Relaxed crystal structures

Ba2La2CoTe2O12 (R-3), relaxed in r2SCAN+U:
{"group": "R-3", "cell": {"a": 5.721, "c": 27.725}, "sites": [["Ba", "6c", 0, 0, 0.1367], ["La", "6c", 0, 0, 0.2894], ["Co", "3a", 0, 0, 0], ["Te", "6c", 0, 0, 0.4147], ["O", "18f", -0.0042, 0.4576, 0.8846], ["O", "18f", 0.0289, 0.5768, 0.2958]]}

Ba2La2Co4O11 (Pmmm), relaxed in r2SCAN+U:
{"group": "Pmmm", "cell": {"a": 4.054, "b": 7.832, "c": 7.639}, "sites": [["Ba", "2o", 0.5, 0.2466, 0], ["La", "2p", 0.5, 0.2629, 0.5], ["Co", "2r", 0, 0.5, 0.2511], ["Co", "2q", 0, 0, 0.2501], ["O", "1a", 0, 0, 0], ["O", "1e", 0, 0.5, 0], ["O", "1g", 0, 0.5, 0.5], ["O", "2s", 0.5, 0, 0.2988], ["O", "2t", 0.5, 0.5, 0.2642], ["O", "4u", 0, 0.2343, 0.2893]]}

Ba2Co2O5 (Cc), relaxed in r2SCAN+U:
{"group": "Cc", "cell": {"a": 8.312, "b": 8.266, "c": 8.264, "beta": 92.74}, "sites": [["Ba", "4a", 0, 0.0177, 0], ["Ba", "4a", 0.0248, 0.4764, 0.5692], ["Co", "4a", 0.2473, 0.2189, 0.3081], ["Co", "4a", 0.2947, 0.2305, 0.7631], ["O", "4a", 0.0294, 0.2421, 0.2647], ["O", "4a", 0.2177, 0.403, 0.8553], ["O", "4a", 0.2668, 0.2497, 0.5345], ["O", "4a", 0.2735, 0.0163, 0.8108], ["O", "4a", 0.4102, 0.2969, 0.2056]]}
